Relaxed surfaces of ScTaN2 (P4/mmm)

Miller indices refer to the conventional cell with roughly a = 3.1 Å, c = 4.4 Å. A slab's termination, or an adsorbate's site, needn't be the most stable one. Unless it was free, the lattice is the bulk crystal's, which may come from another functional.

A (110) slab (8 N, 4 Sc and 4 Ta atoms), relaxed in RPBE:
16
Lattice="4.4331 0 0 0 4.4707 0 0 0 21.6061" pbc="T T F"
Sc 0 0 7.432
N 2.217 0 7.368
N 0 2.235 7.406
Ta 2.217 2.235 7.623
N 0 0 9.639
Ta 2.217 0 9.609
Sc 0 2.235 9.69
N 2.217 2.235 9.724
Sc 0 0 11.916
N 2.217 0 11.882
N 0 2.235 11.967
Ta 2.217 2.235 11.997
Ta 2.217 0 13.983
N 0 0 14.2
Sc 0 2.235 14.174
N 2.217 2.235 14.239

A (110) slab with O added as an adsorbate (16 N, 1 O, 8 Sc and 8 Ta atoms), relaxed in RPBE with the first 16 atoms held:
33
Lattice="4.4331 4.4707 0 -4.4331 4.4707 0 0 0 21.6061" pbc="T T F"
N -2.217 4.471 6.118
N 2.217 4.471 6.118
Sc 0 0 6.182
N 0 2.235 6.156
Sc 0 4.471 6.182
N 0 6.706 6.156
Ta -2.217 2.235 6.373
Ta 2.217 2.235 6.373
N 0 0 8.389
Sc 0 2.235 8.44
Ta -2.217 4.471 8.359
N 0 4.471 8.389
Ta 2.217 4.471 8.359
Sc 0 6.706 8.44
N -2.217 2.235 8.474
N 2.217 2.235 8.474
N -2.216 4.471 10.634
N 2.217 4.465 10.608
N 0.001 2.236 10.737
Sc -4.396 4.471 10.676
Sc -0.036 4.471 10.676
N 0 6.707 10.737
Ta 2.217 2.289 10.757
Ta 2.217 6.646 10.765
Ta 2.217 4.486 12.73
N -2.216 2.299 12.903
N -2.216 6.65 12.889
Sc 0.002 2.238 12.96
N 0.057 4.474 12.984
N 4.377 4.474 12.984
Sc -0.002 6.709 12.96
Ta -2.216 4.471 13.318
O -2.217 4.48 15.069

A (110) slab (16 N, 8 Sc and 8 Ta atoms), relaxed in RPBE with the first 16 atoms held:
32
Lattice="4.4331 4.4707 0 -4.4331 4.4707 0 0 0 21.6061" pbc="T T F"
N -2.217 4.471 6.118
N 2.217 4.471 6.118
Sc 0 0 6.182
N 0 2.235 6.156
Sc 0 4.471 6.182
N 0 6.706 6.156
Ta -2.217 2.235 6.373
Ta 2.217 2.235 6.373
N 0 0 8.389
Sc 0 2.235 8.44
Ta -2.217 4.471 8.359
N 0 4.471 8.389
Ta 2.217 4.471 8.359
Sc 0 6.706 8.44
N -2.217 2.235 8.474
N 2.217 2.235 8.474
N -2.216 4.471 10.632
N 2.217 4.468 10.631
Sc -0.001 0 10.667
N 0.004 2.236 10.713
Sc 0.001 4.471 10.667
N -0.003 6.706 10.713
Ta 2.217 2.236 10.752
Ta 2.217 6.704 10.772
Ta -2.216 4.447 12.731
Ta 2.217 4.496 12.731
N 0.001 0 12.94
Sc 0.006 2.236 12.929
N 0 4.471 12.94
Sc -0.005 6.706 12.929
N -2.216 2.236 13.037
N 2.217 2.236 12.991
